Relaxed point defects in Zr3AlC (Cmcm)

Each is one defect in a periodic cell, named by the atoms that it adds and removes. Nearby atoms may have rearranged, and its site needn't be the most stable one. Unless it was free, the lattice is the bulk crystal's, which may come from another functional.

Fe in place of one Zr atom (Al12C12FeZr35, net moment 0.9 μB), relaxed in PBEsol:
60
Lattice="-10.0994 0 0 5.0497 5.7857 9.0829 0 23.1427 18.1659" pbc="T T T"
C -6.735 0.016 0.013
C -3.364 0.016 0.013
Al -5.05 2.885 2.268
Zr -6.76 4.284 4.137
Zr -3.339 4.284 4.137
Zr 0 4.303 4.255
C -5.05 5.756 4.541
C -8.411 5.788 4.562
C -1.688 5.788 4.562
Zr -5.05 5.28 6.818
Zr -1.687 5.288 6.832
Zr 1.687 5.288 6.832
Al -5.05 8.721 6.852
Zr -6.719 7.278 8.708
Zr -3.38 7.278 8.708
Zr 0 7.282 8.688
C -6.68 11.525 9.087
C -3.419 11.525 9.087
C 0 11.523 9.084
Zr -1.707 10.051 9.449
Zr 1.707 10.051 9.449
Fe -5.05 10.388 9.404
Al -3.575 8.778 11.254
Al 3.575 8.778 11.254
Zr 0 12.027 11.348
Zr -6.679 12.002 11.353
Zr -3.42 12.002 11.353
Al -8.403 14.39 11.355
Al -5.05 14.423 11.35
Al -1.697 14.39 11.355
Zr -6.733 15.882 13.237
Zr -3.366 15.882 13.237
Zr 0 15.902 13.208
C -5.05 17.355 13.635
Zr -1.676 13.033 14.007
Zr 1.676 13.033 14.007
Zr -5.05 13.055 14.014
Al -3.325 14.481 15.881
Al 3.325 14.481 15.881
Zr -5.05 16.836 15.893
Zr -1.645 16.838 15.893
Zr 1.645 16.838 15.893
Al -5.05 20.255 15.954
Zr -3.33 18.778 17.8
Zr 0 18.802 17.789
Zr 3.33 18.778 17.8
C 0 23.145 18.179
Zr -5.05 21.688 18.589
Zr -1.691 21.666 18.551
Zr 1.691 21.666 18.551
Zr 0 23.597 20.448
Zr -6.795 23.726 20.434
Zr -3.304 23.726 20.434
C -3.364 23.15 22.699
C 3.364 23.15 22.699
Zr -5.05 24.637 23.084
Zr -1.677 24.63 23.088
Zr 1.677 24.63 23.088
Al -3.361 26.054 24.983
Al 3.361 26.054 24.983

Fe in place of one Al atom (Al11C12FeZr36, net moment 0.7 μB), relaxed in PBEsol:
60
Lattice="-10.0994 0 0 5.0497 5.7857 9.0829 0 23.1427 18.1659" pbc="T T T"
Al -8.417 2.862 2.271
Al -5.05 2.86 2.271
Al -1.682 2.862 2.271
Zr -6.747 4.316 4.152
Zr -3.353 4.316 4.152
Zr 0 4.323 4.151
C -5.05 5.773 4.541
Zr -5.05 5.271 6.819
Zr -1.684 5.29 6.811
Zr 1.684 5.29 6.811
Zr -6.738 7.245 8.703
Zr -3.362 7.245 8.703
Zr 0 7.251 8.694
C 5.05 5.788 9.084
C 0 11.559 9.083
Zr -5.05 10.109 9.473
Zr -1.697 10.102 9.473
Zr 1.697 10.102 9.473
Zr 0 12.051 11.354
Zr -6.664 12.184 11.354
Zr -3.435 12.184 11.354
Al -8.468 14.426 11.354
Fe -5.05 14.433 11.354
Al -1.632 14.426 11.354
Zr -6.68 15.832 13.146
Zr -3.419 15.832 13.146
Zr 0 15.865 13.259
C -3.371 11.593 13.615
C 3.371 11.593 13.615
C -8.406 17.338 13.618
C -1.693 17.338 13.618
Zr -1.67 13.046 14.024
Zr 1.67 13.046 14.024
Zr -5.05 13.094 13.97
Al -3.356 14.496 15.898
Al 0 14.497 15.917
Al 3.356 14.496 15.898
Zr -5.05 16.843 15.889
Zr -1.684 16.861 15.896
Zr 1.684 16.861 15.896
Zr -6.719 18.832 17.766
Zr -3.38 18.832 17.766
Zr 0 18.879 17.82
C -1.679 17.379 18.175
C 1.679 17.379 18.175
C -6.743 23.124 18.172
C -3.357 23.124 18.172
Zr -5.05 21.651 18.531
Zr -1.63 21.618 18.645
Zr 1.63 21.618 18.645
Zr -6.745 23.631 20.437
Zr -3.355 23.631 20.437
Zr 0 23.666 20.437
C 0 23.145 22.707
Zr -5.05 24.608 23.096
Zr -1.688 24.602 23.087
Zr 1.688 24.602 23.087
Al -3.356 26.067 24.975
Al 0 26.068 24.956
Al 3.356 26.067 24.975

Fe in place of one C atom (Al12C11FeZr36), relaxed in PBEsol:
60
Lattice="-10.0994 0 0 5.0497 5.7857 9.0829 0 23.1427 18.1659" pbc="T T T"
C -6.678 0 0
C -3.422 0 0
Fe 0 0 0
Al -8.4 2.888 2.293
Al -5.05 2.864 2.277
Al -1.699 2.888 2.293
Zr -6.74 4.318 4.157
Zr -3.359 4.318 4.157
Zr 0 4.302 4.167
Zr -5.05 5.251 6.715
Zr -1.66 5.291 6.794
Zr 1.66 5.291 6.794
Al -5.05 8.67 6.824
Zr -3.22 7.334 8.715
Zr 0 7.278 8.684
Zr 3.22 7.334 8.715
C -6.729 11.571 9.083
C -3.371 11.571 9.083
C 0 11.571 9.083
Zr -5.05 10.084 9.473
Zr -1.694 10.091 9.469
Zr 1.694 10.091 9.469
Zr 0 12.061 11.34
Zr -6.713 12.092 11.351
Zr -3.387 12.092 11.351
Al -8.438 14.42 11.382
Al -1.662 14.42 11.382
Zr 0 15.879 13.245
Zr -6.737 15.867 13.253
Zr -3.363 15.867 13.253
C -3.366 11.581 13.613
C 0 11.582 13.587
C 3.366 11.581 13.613
C -8.415 17.347 13.636
C -1.684 17.347 13.636
C -5.05 17.346 13.662
Zr -5.05 13.049 14.003
Zr -1.687 13.062 13.996
Zr 1.687 13.062 13.996
Al -3.388 14.508 15.867
Al 3.388 14.508 15.867
Zr -1.663 16.836 15.898
Zr 1.663 16.836 15.898
Zr -5.05 16.867 15.909
Zr -6.744 18.837 17.78
Zr -3.355 18.837 17.78
Zr 0 18.844 17.776
Zr -8.269 21.595 18.534
Zr -1.83 21.595 18.534
Zr -5.05 21.651 18.565
Al 0 20.258 20.425
Zr -6.709 23.637 20.455
Zr -3.39 23.637 20.455
Zr 0 23.678 20.534
Zr -5.05 24.626 23.082
Zr -1.691 24.611 23.092
Zr 1.691 24.611 23.092
Al -3.351 26.04 24.956
Al 3.351 26.04 24.956
Al 0 26.064 24.972
